Relaxed structures: NaAuC2

Biaxial strain was applied to NaAuC2 in the (001) plane. Positive strain is tensile. The atoms and the rest of the lattice relaxed, so that the only stress is the imposed one.

NaAuC2 (P4/mmm), relaxed in PBEsol (GPAW):
{"group": "P4/mmm", "cell": {"a": 3.712, "c": 5.221}, "sites": [["Au", "1d", 0.5, 0.5, 0.5], ["C", "2h", 0.5, 0.5, 0.1193], ["Na", "1a", 0, 0, 0]]}

NaAuC2 (P4/mmm), relaxed in SCAN+rVV10 (VASP):
{"group": "P4/mmm", "cell": {"a": 3.679, "c": 5.144}, "sites": [["Au", "1d", 0.5, 0.5, 0.5], ["C", "2h", 0.5, 0.5, 0.1204], ["Na", "1a", 0, 0, 0]]}

NaAuC2 (P4/mmm), -1% biaxial strain in the (001) plane, relaxed in HSE06 (our DFT code):
{"group": "C2/m", "cell": {"a": 5.311, "b": 5.311, "c": 5.21, "beta": 90.01}, "sites": [["Au", "2d", 0, 0.5, 0.5], ["C", "4i", 0, 0.5, 0.1184], ["Na", "2a", 0, 0, 0]]}

NaAuC2 (P4/mmm), -1% biaxial strain in the (001) plane, relaxed in PBEsol (GPAW):
{"group": "P4/mmm", "cell": {"a": 3.675, "c": 5.222}, "sites": [["Au", "1d", 0.5, 0.5, 0.5], ["C", "2h", 0.5, 0.5, 0.1193], ["Na", "1a", 0, 0, 0]]}

NaAuC2 (P4/mmm), -1% biaxial strain in the (001) plane, relaxed in r2SCAN (our DFT code):
{"group": "C2/m", "cell": {"a": 5.217, "b": 5.217, "c": 5.201, "beta": 90.02}, "sites": [["Au", "2d", 0, 0.5, 0.5], ["C", "4i", 0, 0.5, 0.119], ["Na", "2a", 0, 0, 0]]}

NaAuC2 (P4/mmm), -1% biaxial strain in the (001) plane, relaxed in SCAN+rVV10 (VASP):
{"group": "C2/m", "cell": {"a": 5.151, "b": 5.151, "c": 5.142, "beta": 90.08}, "sites": [["Au", "2d", 0, 0.5, 0.5], ["C", "4i", 0.0002, 0.5, 0.1203], ["Na", "2a", 0, 0, 0]]}

NaAuC2 (P4/mmm), +1% biaxial strain in the (001) plane, relaxed in HSE06 (our DFT code):
{"group": "C2/m", "cell": {"a": 5.419, "b": 5.419, "c": 5.208, "beta": 90.01}, "sites": [["Au", "2d", 0, 0.5, 0.5], ["C", "4i", 0, 0.5, 0.8815], ["Na", "2a", 0, 0, 0]]}

NaAuC2 (P4/mmm), +1% biaxial strain in the (001) plane, relaxed in PBEsol (GPAW):
{"group": "C2/m", "cell": {"a": 5.302, "b": 5.302, "c": 5.22, "beta": 90.02}, "sites": [["Au", "2d", 0, 0.5, 0.5], ["C", "4i", 0, 0.5, 0.1194], ["Na", "2a", 0, 0, 0]]}

NaAuC2 (P4/mmm), +1% biaxial strain in the (001) plane, relaxed in r2SCAN (our DFT code):
{"group": "C2/m", "cell": {"a": 5.323, "b": 5.323, "c": 5.2, "beta": 90.02}, "sites": [["Au", "2d", 0, 0.5, 0.5], ["C", "4i", 0, 0.5, 0.1191], ["Na", "2a", 0, 0, 0]]}

NaAuC2 (P4/mmm), +1% biaxial strain in the (001) plane, relaxed in SCAN+rVV10 (VASP):
{"group": "C2/m", "cell": {"a": 5.255, "b": 5.255, "c": 5.143, "beta": 90.03}, "sites": [["Au", "2d", 0, 0.5, 0.5], ["C", "4i", 0, 0.5, 0.1204], ["Na", "2a", 0, 0, 0]]}

NaAuC2 (P4/mmm), +2% biaxial strain in the (001) plane, relaxed in HSE06 (our DFT code):
{"group": "C2/m", "cell": {"a": 5.472, "b": 5.472, "c": 5.208, "beta": 90.02}, "sites": [["Au", "2d", 0, 0.5, 0.5], ["C", "4i", 0, 0.5, 0.8814], ["Na", "2a", 0, 0, 0]]}

NaAuC2 (P4/mmm), +2% biaxial strain in the (001) plane, relaxed in PBEsol (GPAW):
{"group": "C2/m", "cell": {"a": 5.354, "b": 5.354, "c": 5.219, "beta": 90.02}, "sites": [["Au", "2d", 0, 0.5, 0.5], ["C", "4i", 0, 0.5, 0.1194], ["Na", "2a", 0, 0, 0]]}

NaAuC2 (P4/mmm), +2% biaxial strain in the (001) plane, relaxed in r2SCAN (our DFT code):
{"group": "C2/m", "cell": {"a": 5.376, "b": 5.376, "c": 5.199, "beta": 90.04}, "sites": [["Au", "2d", 0, 0.5, 0.5], ["C", "4i", 0, 0.5, 0.1192], ["Na", "2a", 0, 0, 0]]}

NaAuC2 (P4/mmm), +2% biaxial strain in the (001) plane, relaxed in SCAN+rVV10 (VASP):
{"group": "C2/m", "cell": {"a": 5.307, "b": 5.307, "c": 5.141, "beta": 90.06}, "sites": [["Au", "2d", 0, 0.5, 0.5], ["C", "4i", 0, 0.5, 0.1205], ["Na", "2a", 0, 0, 0]]}

NaAuC2 (P4/mmm), +2% biaxial strain in the (001) plane, other dimensions held, relaxed in HSE06 (our DFT code):
{"group": "P4/mmm", "cell": {"a": 3.869, "c": 5.209}, "sites": [["Au", "1d", 0.5, 0.5, 0.5], ["C", "2h", 0.5, 0.5, 0.1186], ["Na", "1a", 0, 0, 0]]}

NaAuC2 (P4/mmm), +2% biaxial strain in the (001) plane, other dimensions held, relaxed in PBEsol (GPAW):
{"group": "P4/mmm", "cell": {"a": 3.786, "c": 5.221}, "sites": [["Au", "1d", 0.5, 0.5, 0.5], ["C", "2h", 0.5, 0.5, 0.1194], ["Na", "1a", 0, 0, 0]]}

NaAuC2 (P4/mmm), +2% biaxial strain in the (001) plane, other dimensions held, relaxed in r2SCAN (our DFT code):
{"group": "P4/mmm", "cell": {"a": 3.801, "c": 5.2}, "sites": [["Au", "1d", 0.5, 0.5, 0.5], ["C", "2h", 0.5, 0.5, 0.1192], ["Na", "1a", 0, 0, 0]]}

NaAuC2 (P4/mmm), +2% biaxial strain in the (001) plane, other dimensions held, relaxed in SCAN+rVV10 (VASP):
{"group": "P4/mmm", "cell": {"a": 3.753, "c": 5.144}, "sites": [["Au", "1d", 0.5, 0.5, 0.5], ["C", "2h", 0.5, 0.5, 0.1205], ["Na", "1a", 0, 0, 0]]}
